Relaxed structures from a DFT study of an O vacancy near the interface of amorphous Al2O3 on amorphous InGaZn4O7

They can include metastable forms and reference structures, such as a clean host or a free molecule. Learned potentials proposed many of the starting structures, and made any amorphous part.

A reaction's end (Al52Ga11HIn11O154Zn44, charge +1), relaxed in r2SCAN:
273
Lattice="11 0 0 0 11 0 0 0 25.5228" pbc="T T T"
Al 3.617 1.365 0.047
Zn 3.624 4.472 0.029
O 5.69 4.2 0.128
Zn 0.541 1.337 0.22
O 8.553 7.694 0.221
Zn 5.061 8.641 0.335
Al 10.657 4.59 0.369
Zn 2.218 7.001 0.418
Ga 6.629 0.456 0.513
Zn 10.504 7.904 0.476
O 6.958 9.677 0.58
In 7.522 5.663 0.84
O 3.197 8.864 0.78
O 5.97 7.144 1.301
O 2.992 5.611 1.442
Zn 8.629 2.19 1.485
O 4 1.887 1.697
O 10.44 1.517 1.857
O 6.856 1.302 2.128
O 7.793 3.851 2.146
O 0.881 7.596 2.113
In 7.732 8.396 2.125
O 10.829 4.476 2.159
In 5.721 3.148 2.346
Zn 4.477 6.505 2.379
Zn 1.359 5.679 2.598
O 8.47 6.483 2.614
Zn 2.405 8.906 2.652
Zn 10.769 10.84 2.816
O 9.558 9.306 2.936
O 1.708 10.683 2.979
Ga 3.07 0.955 3.054
Zn 0.346 2.758 3.176
O 4.912 4.867 3.32
Zn 10.572 7.724 3.622
O 3.824 7.892 3.619
O 6.963 9.55 3.643
In 8.971 4.769 3.701
O 2.188 2.445 3.782
O 4.412 10.973 3.818
Zn 6.318 0.575 3.871
O 5.49 2.49 4.417
O 1.985 5.46 4.45
Zn 5.287 8.925 4.469
Ga 8.659 9.992 4.585
O 10.243 3.331 4.739
In 3.444 3.836 4.698
O 10.294 0.136 4.784
Zn 5.776 5.74 4.842
O 0.97 8.375 4.906
O 10.004 6.278 4.994
Zn 2.645 7.292 5.096
O 7.687 0.412 5.346
O 7.595 5.004 5.33
Zn 0.987 10.31 5.352
O 6.374 7.38 5.578
Zn 4.325 0.53 5.699
O 8.971 8.602 5.744
In 0.42 4.816 5.761
Zn 9.462 1.559 5.916
Ga 8.149 6.857 5.921
O 4.679 4.665 6.103
O 2.477 0.253 6.184
In 6.472 3.229 6.208
O 5.088 9.762 6.208
O 1.896 3.584 6.656
In 10.76 7.928 6.665
O 3.307 7.731 6.844
Zn 6.674 10.8 6.923
O 5.427 1.451 7.048
Zn 1.577 1.66 7.046
O 8.223 2.439 7.146
Zn 5.409 8.165 7.271
O 0.622 6.147 7.437
O 0.788 9.54 7.423
Zn 2.881 9.604 7.404
O 10.749 1.497 7.575
O 8.82 6.922 7.724
Zn 4.712 5.116 7.989
O 6.27 4.023 8.228
Zn 2.398 6.792 8.23
O 6.789 9.584 8.417
Zn 9.735 2.869 8.533
Ga 2.013 3.846 8.527
O 5.633 6.749 8.543
Zn 4.269 1.19 8.585
Zn 0.081 10.864 8.64
Zn 7.026 2.334 8.797
O 2.599 2.128 8.896
Zn 7.315 5.613 8.88
O 3.886 10.303 8.924
Zn 10.272 5.719 8.953
O 3.149 5.133 9.139
In 8.389 8.507 9.198
O 8.818 4.471 9.326
O 0.426 4.008 9.408
O 9.555 10.157 9.683
O 2.349 7.76 9.832
O 5.72 1.387 9.94
O 8.597 2.047 10.066
Zn 5.718 10.221 10.064
O 10.43 7.17 10.23
O 1.192 10.986 10.251
O 7.546 7.059 10.428
Zn 5.541 7.279 10.401
In 2.866 9.619 10.689
Ga 8.586 0.378 10.815
In 2.164 1.712 10.985
Ga 1.076 7.284 11.037
Ga 8.444 3.683 11.099
Zn 3.476 5.121 11.228
O 4.781 8.842 11.242
O 6.62 3.918 11.323
O 7.221 10.319 11.307
Ga 5.43 2.485 11.379
Zn 0.43 4.406 11.372
Zn 10.816 10.014 11.413
O 3.727 3.2 11.526
Zn 8.992 6.947 11.746
O 3.5 0.324 11.81
O 9.625 4.947 11.824
O 4.948 6.146 11.944
O 1.707 5.791 12.027
O 1.205 8.823 12.037
O 9.784 0.43 12.196
O 0.734 2.671 12.159
O 9.411 8.649 12.641
Zn 6.481 5.308 12.756
O 8.454 2.65 12.864
Zn 4.743 7.848 12.978
Zn 7.758 9.587 13.01
O 5.647 1.629 13.111
Ga 10.185 1.998 13.133
Al 4.133 0.545 13.411
O 8.01 6.234 13.596
Zn 0.021 8.589 13.68
Zn 9.673 5.281 13.78
O 3.013 7.543 13.864
Zn 4.302 3.286 14.018
Al 1.999 6.089 14.006
Ga 7.111 2.433 14.097
Zn 1.575 2.689 14.139
O 6.354 8.328 14.089
O 2.71 4.444 14.21
O 0.214 6.669 14.209
O 3.204 1.677 14.284
O 6.177 4.081 14.315
O 4.233 9.991 14.322
O 0.208 1.249 14.414
O 10.508 3.718 14.38
O 7.215 10.654 14.58
O 1.238 9.623 14.832
Al 2.862 8.929 14.929
Al 7.584 7.316 14.953
Al 5.799 9.767 15.225
Al 0.362 10.995 15.547
O 7.79 1.905 15.749
O 9.063 7.814 15.83
Al 8.128 0.198 15.956
Al 5.882 4.784 16.035
O 4.342 5.715 15.982
O 1.817 6.039 15.977
Al 0.163 6.722 16.039
O 9.705 10.422 15.95
O 4.572 3.266 16.135
Al 10.735 3.767 16.099
Al 2.956 4.453 16.116
O 1.478 3.268 16.242
O 6.835 6.376 16.221
O 5.315 0.178 16.533
O 10.09 5.414 16.573
O 3.183 8.428 16.584
O 6.391 8.921 16.673
O 7.37 4.154 16.979
Al 9.719 8.968 16.966
O 0.898 0.523 17.059
Al 4.812 1.8 17.079
O 0.321 8.199 17.069
O 9.837 2.849 17.237
Al 3.482 6.523 17.367
Al 1.593 2.001 17.503
Al 7.936 2.528 17.52
Al 8.516 5.387 17.509
O 7.725 0.054 17.71
Al 6.414 7.476 17.768
Al 1.91 8.669 17.814
O 3.262 1.547 17.924
O 3.052 4.754 17.901
Al 6.068 10.273 17.944
O 6.131 2.339 18.202
O 5.003 6.587 18.401
O 7.764 6.612 18.565
O 2.404 7.216 18.624
O 9.444 9.431 18.669
O 1.073 2.946 18.906
O 2.191 10.039 18.851
O 5.962 8.849 19.036
O 8.76 1.918 19.108
Al 10.175 3.077 19.092
O 9.158 4.581 19.071
Al 8.917 0.153 19.231
Al 3.289 0.365 19.244
O 5.047 0.128 19.323
Al 2.472 4.183 19.424
Al 5.7 3.126 19.704
Al 5.175 5.975 20.042
O 3.896 3.137 20.072
O 6.426 4.72 20.057
O 1.141 5.283 20.087
Al 8.175 5.61 20.135
Al 9.958 8.498 20.067
O 0.688 8.408 20.176
O 10.639 0.242 20.277
Al 2.008 6.97 20.331
Al 1.152 10.141 20.424
O 9.315 6.975 20.478
Al 4.977 8.723 20.496
O 3.573 5.627 20.646
O 7.731 10.836 20.555
O 2.408 0.438 20.797
Al 6.078 0.381 20.84
O 10.529 3.02 20.947
O 3.275 8.376 20.981
O 5.842 2.096 21.135
O 5.828 7.245 21.131
Al 0.595 4.326 21.43
O 5.284 10.009 21.649
Al 10.736 1.42 21.684
O 9.428 9.153 21.657
Al 4.168 2.661 21.823
O 8.383 5.497 22.031
O 2.225 3.739 22.065
O 1.832 6.654 22.149
Al 9.02 7.257 22.206
Al 8.377 10.51 22.224
O 0.897 10.089 22.377
Al 3.28 5.358 22.494
Al 2.317 0.332 22.594
O 9.236 1.119 22.562
O 3.926 1.172 22.777
O 4.707 4.103 22.79
Al 2.941 8.095 22.752
Al 5.895 7.373 22.941
O 6.815 0.357 22.988
O 1.054 1.639 22.965
O 10.825 4.785 22.982
O 7.619 7.735 23.142
O 4.212 6.855 23.173
Al 9.017 4.543 23.33
O 10.433 7.483 23.279
O 7.573 3.38 23.394
Al 10.58 9.301 23.392
Al 5.045 10.616 23.365
O 3.23 9.861 23.484
Al 7.892 1.654 23.578
Al 0.829 6.365 23.679
Al 1.664 3.286 23.813
Al 6.069 4.247 23.89
H 6.474 5.843 23.888
O 8.899 9.902 23.893
O 5.747 8.904 24.037
O 2.291 5.112 24.089
O 1.929 7.874 24.245
Al 7.69 8.821 24.596
O 3.084 2.798 24.789
Al 2.099 9.588 25.018
O 5.039 0.425 25.077
O 0.405 3.179 25.142
O 9.033 4.758 25.123
O 0.269 9.543 25.101
O 7.998 1.456 25.3
O 0.332 6.148 25.443
O 2.168 0.352 25.48

A reaction's end (Al52Ga11HIn11O154Zn44, charge +1), relaxed in r2SCAN:
273
Lattice="11 0 0 0 11 0 0 0 25.5228" pbc="T T T"
O 2.163 0.355 0.025
Al 3.602 1.405 0.126
Zn 3.473 4.346 0.118
O 5.354 3.7 0.248
O 8.583 7.752 0.164
Zn 0.578 1.368 0.318
Al 10.743 4.561 0.385
Zn 2.231 7.017 0.415
Zn 5.03 8.656 0.415
In 7.542 5.764 0.543
Zn 10.502 7.887 0.521
Ga 6.616 0.495 0.589
O 7.081 9.762 0.641
O 3.146 8.876 0.8
O 5.922 7.298 1.444
Zn 8.611 2.262 1.537
O 2.958 5.613 1.456
O 3.86 1.91 1.78
O 10.412 1.534 1.884
O 7.75 3.879 2.14
O 0.851 7.6 2.104
O 6.829 1.339 2.183
O 10.863 4.466 2.167
In 7.711 8.384 2.154
In 5.68 3.184 2.362
Zn 4.458 6.507 2.407
O 8.575 6.485 2.441
Zn 1.348 5.698 2.625
Zn 2.36 8.904 2.68
Zn 10.701 10.855 2.843
O 9.526 9.306 2.981
Ga 3.005 0.945 3.124
O 1.644 10.668 3.058
Zn 0.315 2.776 3.222
O 4.841 4.878 3.371
In 8.903 4.813 3.645
Zn 10.532 7.708 3.603
O 3.769 7.897 3.646
O 6.943 9.549 3.686
O 4.385 10.955 3.822
Zn 6.295 0.571 3.886
O 2.12 2.419 3.889
O 5.416 2.485 4.449
O 1.936 5.465 4.477
Zn 5.233 8.952 4.465
Ga 8.628 9.993 4.625
O 10.175 3.369 4.739
In 3.4 3.839 4.731
O 10.266 0.144 4.812
Zn 5.717 5.767 4.872
O 0.937 8.371 4.893
O 9.931 6.311 4.992
Zn 2.611 7.285 5.116
O 7.548 5.024 5.305
Zn 1 10.321 5.305
O 7.656 0.427 5.367
O 6.355 7.398 5.59
Zn 4.332 0.585 5.692
In 0.352 4.831 5.762
O 8.927 8.637 5.833
Zn 9.43 1.575 5.912
Ga 8.127 6.862 5.935
O 4.644 4.671 6.134
O 2.478 0.277 6.168
In 6.451 3.253 6.202
O 5.024 9.774 6.228
O 1.847 3.602 6.66
In 10.752 7.962 6.654
O 3.297 7.717 6.853
Zn 6.641 10.791 6.923
Zn 1.542 1.673 6.997
O 5.434 1.462 7.073
O 8.213 2.477 7.136
Zn 5.392 8.159 7.265
O 0.587 6.169 7.429
O 0.82 9.542 7.416
Zn 2.921 9.621 7.362
O 10.734 1.497 7.576
O 8.774 6.886 7.744
Zn 4.698 5.119 8.012
O 6.258 4.027 8.238
Zn 2.371 6.793 8.229
O 6.763 9.577 8.411
Zn 9.723 2.876 8.518
Ga 1.997 3.84 8.521
O 5.625 6.751 8.549
Zn 4.252 1.192 8.582
Zn 0.095 10.861 8.62
Zn 7.008 2.324 8.774
O 2.588 2.128 8.895
Zn 7.316 5.615 8.861
Zn 10.261 5.72 8.948
O 3.88 10.307 8.931
O 3.128 5.126 9.149
In 8.363 8.503 9.173
O 8.812 4.469 9.33
O 0.415 4.007 9.407
O 9.561 10.134 9.658
O 2.378 7.732 9.85
O 5.711 1.381 9.938
O 8.589 2.037 10.045
Zn 5.707 10.222 10.053
O 10.451 7.151 10.242
O 1.188 10.969 10.247
O 7.551 7.063 10.434
Zn 5.547 7.28 10.398
In 2.865 9.607 10.68
Ga 8.597 0.366 10.777
In 2.167 1.694 10.97
Ga 1.096 7.26 11.043
Ga 8.449 3.67 11.081
Zn 3.487 5.108 11.21
O 4.785 8.841 11.246
O 6.629 3.901 11.335
O 7.229 10.313 11.276
Ga 5.434 2.478 11.371
Zn 0.445 4.389 11.36
Zn 10.814 9.978 11.388
O 3.732 3.187 11.553
Zn 9.01 6.927 11.729
O 3.482 0.307 11.827
O 9.641 4.92 11.815
O 4.961 6.127 11.937
O 1.724 5.769 12.034
O 1.217 8.807 12.035
O 9.783 0.402 12.174
O 0.747 2.652 12.157
O 9.434 8.626 12.645
O 8.471 2.631 12.85
Zn 6.497 5.299 12.75
Zn 4.757 7.827 12.956
Zn 7.795 9.586 12.958
O 5.646 1.618 13.108
Ga 10.197 1.967 13.108
Al 4.138 0.534 13.413
O 8.043 6.205 13.578
Zn 0.051 8.564 13.67
Zn 9.701 5.242 13.759
O 3.04 7.522 13.862
Zn 4.308 3.271 13.994
Al 2.014 6.071 13.994
O 6.404 8.309 14.046
Ga 7.121 2.422 14.07
Zn 1.586 2.661 14.124
O 2.714 4.418 14.21
O 0.233 6.64 14.193
O 3.219 1.652 14.322
O 6.188 4.063 14.312
O 4.278 9.976 14.326
O 0.21 1.216 14.401
O 10.527 3.681 14.381
O 7.252 10.678 14.532
O 1.276 9.595 14.829
Al 7.644 7.299 14.925
Al 2.901 8.908 14.923
Al 5.875 9.73 15.151
Al 0.402 10.965 15.53
O 7.814 1.91 15.724
O 9.156 7.748 15.806
Al 8.202 0.212 15.889
O 4.356 5.695 15.943
O 9.742 10.38 15.931
Al 5.895 4.759 16.027
O 1.826 6.034 15.976
Al 0.147 6.71 16.02
O 4.595 3.243 16.148
Al 10.751 3.724 16.098
Al 2.964 4.445 16.097
O 1.501 3.243 16.247
O 6.868 6.346 16.174
O 5.333 0.144 16.575
O 10.113 5.366 16.572
O 3.22 8.413 16.581
O 6.606 8.924 16.575
O 0.941 0.504 17.038
O 7.357 4.111 17.032
Al 9.741 8.936 16.962
Al 4.822 1.781 17.086
O 0.345 8.178 17.082
O 9.851 2.808 17.25
Al 3.511 6.523 17.33
Al 1.633 1.975 17.499
Al 7.941 2.46 17.532
Al 8.545 5.337 17.502
O 7.8 0.138 17.67
Al 6.468 7.457 17.692
Al 1.934 8.657 17.808
Al 6.221 10.252 17.835
O 3.09 4.75 17.879
O 3.303 1.515 17.98
O 6.124 2.251 18.253
O 5.056 6.568 18.321
O 7.814 6.608 18.512
O 2.467 7.219 18.627
O 9.406 9.41 18.658
O 1.114 2.929 18.9
O 5.954 8.877 18.87
O 2.174 10.027 18.859
Al 10.197 3.068 19.093
O 9.199 4.581 19.084
O 8.77 1.93 19.155
Al 8.926 0.159 19.257
Al 3.243 0.355 19.315
Al 2.523 4.155 19.383
Al 5.741 3.161 19.707
O 4.917 10.937 19.698
Al 5.219 6.073 20.003
O 3.961 3.179 20.09
O 6.458 4.774 20.053
O 1.238 5.261 20.086
Al 8.181 5.609 20.112
Al 9.937 8.467 20.054
O 0.666 8.359 20.157
O 10.604 0.199 20.273
Al 2.065 6.972 20.328
Al 4.925 8.957 20.322
Al 1.139 10.083 20.44
O 9.242 6.981 20.506
O 7.684 10.846 20.555
O 3.657 5.707 20.683
O 2.28 0.479 20.795
O 10.594 3.005 20.942
O 5.824 7.422 20.947
O 3.241 8.53 20.948
Al 6.068 0.423 21.09
O 5.964 2.219 21.187
Al 0.73 4.267 21.404
O 9.429 9.137 21.645
Al 10.78 1.392 21.661
Al 4.194 2.795 21.889
O 5.451 9.758 21.854
O 2.371 3.708 22.068
O 8.418 5.456 22.076
O 1.895 6.705 22.143
Al 8.955 7.259 22.236
Al 8.411 10.497 22.173
H 7.136 3.24 22.337
O 0.898 10.062 22.38
O 9.263 1.118 22.541
Al 3.43 5.49 22.54
Al 2.333 0.361 22.578
O 4.038 1.132 22.609
Al 5.816 7.961 22.669
Al 2.921 8.193 22.724
O 6.799 0.415 22.941
O 1.07 1.65 22.945
O 4.845 4.228 22.898
O 10.982 4.745 22.947
O 4.314 7.071 23.108
O 7.517 7.779 23.121
O 7.53 3.295 23.249
Al 9.197 4.539 23.303
O 10.414 7.453 23.262
Al 10.573 9.28 23.408
O 3.221 9.94 23.512
Al 5.023 10.662 23.483
Al 7.969 1.553 23.642
Al 0.88 6.389 23.666
Al 1.693 3.294 23.783
O 8.873 9.938 23.855
O 2.383 5.159 24.072
O 1.937 7.912 24.229
O 5.771 9.072 24.186
Al 6.022 4.319 24.273
Al 7.667 8.878 24.629
O 3.1 2.708 24.654
O 9.198 4.51 25.044
Al 2.066 9.614 25.049
O 5.032 0.495 25.13
O 0.244 9.538 25.099
O 0.57 3.184 25.199
O 7.974 1.52 25.34
O 0.355 6.14 25.414

A reaction's end (Al52Ga11HIn11O154Zn44, charge +1), relaxed in HSE06:
273
Lattice="11 0 0 0 11 0 0 0 25.5228" pbc="T T T"
Al 3.625 1.365 0.022
Zn 3.644 4.479 0.009
O 5.714 4.219 0.109
Zn 0.55 1.347 0.203
O 8.556 7.699 0.211
Al 10.671 4.6 0.346
Zn 5.071 8.636 0.316
Zn 2.214 7.014 0.402
Zn 10.509 7.91 0.442
Ga 6.635 0.454 0.493
O 6.964 9.678 0.563
In 7.526 5.658 0.832
O 3.201 8.867 0.751
O 5.979 7.145 1.287
O 3.004 5.625 1.415
Zn 8.634 2.184 1.468
O 4.016 1.887 1.672
O 10.452 1.519 1.846
O 6.859 1.298 2.106
O 7.804 3.851 2.139
O 10.85 4.486 2.13
O 0.891 7.598 2.105
In 7.741 8.394 2.103
In 5.745 3.143 2.34
Zn 4.482 6.509 2.365
Zn 1.377 5.684 2.579
O 8.448 6.475 2.599
Zn 2.417 8.921 2.623
Zn 10.781 10.846 2.82
O 9.557 9.309 2.923
O 1.724 10.701 2.932
Ga 3.079 0.97 3.031
Zn 0.351 2.778 3.157
O 4.915 4.861 3.297
Zn 10.583 7.739 3.613
O 3.826 7.898 3.609
O 6.968 9.54 3.615
In 8.97 4.779 3.693
O 4.41 0.011 3.829
O 2.21 2.464 3.762
Zn 6.317 0.59 3.868
O 5.552 2.514 4.394
O 1.995 5.461 4.442
Zn 5.313 8.906 4.46
Ga 8.649 9.976 4.566
O 10.25 3.357 4.714
In 3.455 3.855 4.656
O 10.279 0.126 4.778
Zn 5.791 5.702 4.838
O 0.96 8.377 4.917
O 10.017 6.272 4.974
Zn 2.644 7.314 5.088
O 7.685 0.385 5.343
O 7.611 5.007 5.328
Zn 0.938 10.296 5.403
O 6.357 7.359 5.57
Zn 4.271 0.47 5.719
In 0.429 4.82 5.739
O 8.965 8.578 5.712
Zn 9.435 1.527 5.933
Ga 8.13 6.853 5.909
O 4.669 4.638 6.086
O 2.43 0.232 6.225
In 6.457 3.205 6.212
O 5.098 9.74 6.193
In 10.735 7.896 6.646
O 1.858 3.588 6.675
O 3.274 7.733 6.858
Zn 6.644 10.803 6.918
O 5.385 1.443 7.029
Zn 1.556 1.673 7.065
O 8.193 2.418 7.15
Zn 5.369 8.148 7.261
O 0.592 6.136 7.428
O 0.726 9.505 7.437
Zn 2.812 9.586 7.455
O 10.724 1.475 7.585
O 8.8 6.938 7.714
Zn 4.705 5.115 7.977
O 6.264 4.027 8.207
Zn 2.362 6.783 8.242
O 6.774 9.61 8.434
Zn 9.714 2.852 8.546
Ga 1.993 3.845 8.54
O 5.627 6.746 8.544
Zn 4.252 1.186 8.589
Zn 0.051 10.845 8.658
Zn 7.01 2.356 8.821
O 2.578 2.13 8.909
Zn 7.314 5.615 8.868
O 3.857 10.303 8.934
Zn 10.268 5.71 8.976
O 3.139 5.13 9.126
In 8.352 8.513 9.168
O 8.804 4.464 9.336
O 0.415 4.008 9.428
O 9.523 10.135 9.697
O 2.339 7.768 9.838
O 5.698 1.398 9.945
O 8.58 2.043 10.082
Zn 5.712 10.233 10.088
O 10.452 7.139 10.264
O 1.185 10.973 10.256
O 7.553 7.079 10.416
Zn 5.543 7.274 10.407
In 2.86 9.618 10.701
Ga 8.581 0.374 10.828
In 2.153 1.696 10.991
Ga 8.436 3.676 11.114
Ga 1.093 7.275 11.06
Zn 3.48 5.107 11.247
O 4.77 8.839 11.241
O 7.2 10.362 11.347
Ga 5.414 2.474 11.398
O 6.616 3.896 11.35
Zn 0.422 4.4 11.397
Zn 10.802 9.986 11.412
O 3.713 3.185 11.513
Zn 8.993 6.956 11.741
O 3.483 0.318 11.828
O 9.611 4.934 11.841
O 1.714 5.783 12.044
O 4.954 6.145 11.951
O 1.209 8.818 12.048
O 9.797 0.43 12.183
O 0.735 2.657 12.166
O 9.418 8.654 12.653
Zn 6.478 5.296 12.779
O 8.459 2.636 12.888
Zn 4.739 7.853 12.982
Zn 7.761 9.591 13.023
O 5.632 1.633 13.132
Ga 10.189 1.982 13.136
Al 4.119 0.544 13.425
O 8.006 6.239 13.608
Zn 0.031 8.583 13.695
Zn 9.67 5.284 13.795
O 3.013 7.547 13.884
Al 2.009 6.088 14.032
Ga 7.113 2.423 14.114
Zn 4.303 3.268 14.07
O 6.355 8.338 14.095
Zn 1.566 2.693 14.155
O 2.717 4.444 14.231
O 0.225 6.67 14.231
O 3.191 1.673 14.294
O 6.18 4.069 14.337
O 4.231 9.994 14.34
O 0.193 1.251 14.434
O 10.526 3.729 14.394
O 7.219 10.659 14.598
Al 2.86 8.932 14.947
O 1.24 9.632 14.852
Al 7.577 7.321 14.964
Al 5.803 9.772 15.233
Al 0.362 0.002 15.568
O 7.79 1.9 15.77
O 9.05 7.82 15.844
Al 8.125 0.194 15.979
Al 5.885 4.784 16.05
O 4.341 5.706 15.994
O 1.825 6.037 15.994
O 9.706 10.424 15.969
Al 10.746 3.777 16.11
Al 2.959 4.452 16.134
Al 0.176 6.72 16.054
O 4.578 3.261 16.161
O 6.818 6.38 16.221
O 1.484 3.273 16.259
O 5.323 0.181 16.547
O 10.097 5.421 16.585
O 3.177 8.423 16.596
O 6.387 8.92 16.677
O 7.378 4.161 16.985
Al 9.718 8.966 16.973
O 0.898 0.54 17.072
Al 4.824 1.797 17.106
O 0.318 8.196 17.076
O 9.84 2.874 17.248
Al 3.481 6.521 17.372
Al 1.602 2.009 17.518
Al 7.946 2.539 17.527
Al 8.531 5.378 17.525
O 7.727 0.04 17.726
Al 6.415 7.471 17.765
Al 1.906 8.663 17.824
O 3.268 1.544 17.937
O 3.057 4.755 17.913
Al 6.074 10.268 17.949
O 6.144 2.347 18.217
O 5.002 6.592 18.404
O 7.763 6.604 18.56
O 2.4 7.209 18.627
O 9.455 9.434 18.673
O 1.08 2.954 18.916
O 2.192 10.036 18.851
O 5.967 8.846 19.034
O 8.775 1.913 19.097
Al 10.182 3.079 19.097
O 9.16 4.582 19.087
Al 8.923 0.151 19.232
Al 3.294 0.354 19.244
O 5.052 0.123 19.325
Al 2.482 4.188 19.436
Al 5.705 3.133 19.713
Al 5.177 5.981 20.04
O 3.906 3.145 20.076
O 6.427 4.728 20.062
O 1.148 5.283 20.093
Al 8.173 5.62 20.136
Al 9.966 8.508 20.071
O 0.694 8.411 20.175
O 10.643 0.241 20.275
Al 2.017 6.967 20.331
Al 1.155 10.143 20.423
O 9.298 6.996 20.473
Al 4.984 8.726 20.489
O 3.579 5.628 20.644
O 7.739 10.838 20.556
O 2.413 0.435 20.791
Al 6.087 0.383 20.842
O 10.536 3.015 20.947
O 3.286 8.373 20.972
O 5.845 2.097 21.135
O 5.833 7.25 21.124
Al 0.604 4.319 21.428
O 5.292 10.01 21.642
Al 10.747 1.415 21.68
O 9.443 9.161 21.66
Al 4.173 2.665 21.822
O 8.399 5.505 22.025
O 2.236 3.74 22.058
O 1.844 6.656 22.14
Al 9.024 7.263 22.202
Al 8.387 10.516 22.221
O 0.901 10.102 22.369
Al 3.287 5.36 22.486
Al 2.322 0.337 22.586
O 9.246 1.12 22.559
Al 2.954 8.093 22.739
O 3.929 1.174 22.77
O 4.715 4.103 22.789
Al 5.9 7.385 22.926
O 6.823 0.363 22.971
O 1.064 1.646 22.952
O 10.833 4.788 22.973
O 7.623 7.74 23.132
O 4.223 6.857 23.163
Al 9.028 4.553 23.324
O 10.441 7.485 23.264
O 7.59 3.387 23.384
Al 10.585 9.303 23.373
Al 5.049 10.617 23.353
O 3.238 9.862 23.463
Al 7.898 1.659 23.562
Al 0.84 6.368 23.662
Al 1.675 3.294 23.803
Al 6.087 4.258 23.873
H 6.495 5.85 23.865
O 8.905 9.903 23.885
O 5.754 8.908 24.02
O 2.299 5.116 24.074
O 1.937 7.879 24.221
Al 7.697 8.823 24.585
O 3.088 2.804 24.783
Al 2.105 9.592 24.99
O 5.047 0.425 25.06
O 0.412 3.187 25.122
O 9.041 4.77 25.115
O 0.279 9.542 25.077
O 7.996 1.459 25.281
O 2.175 0.357 25.445
O 0.342 6.157 25.422
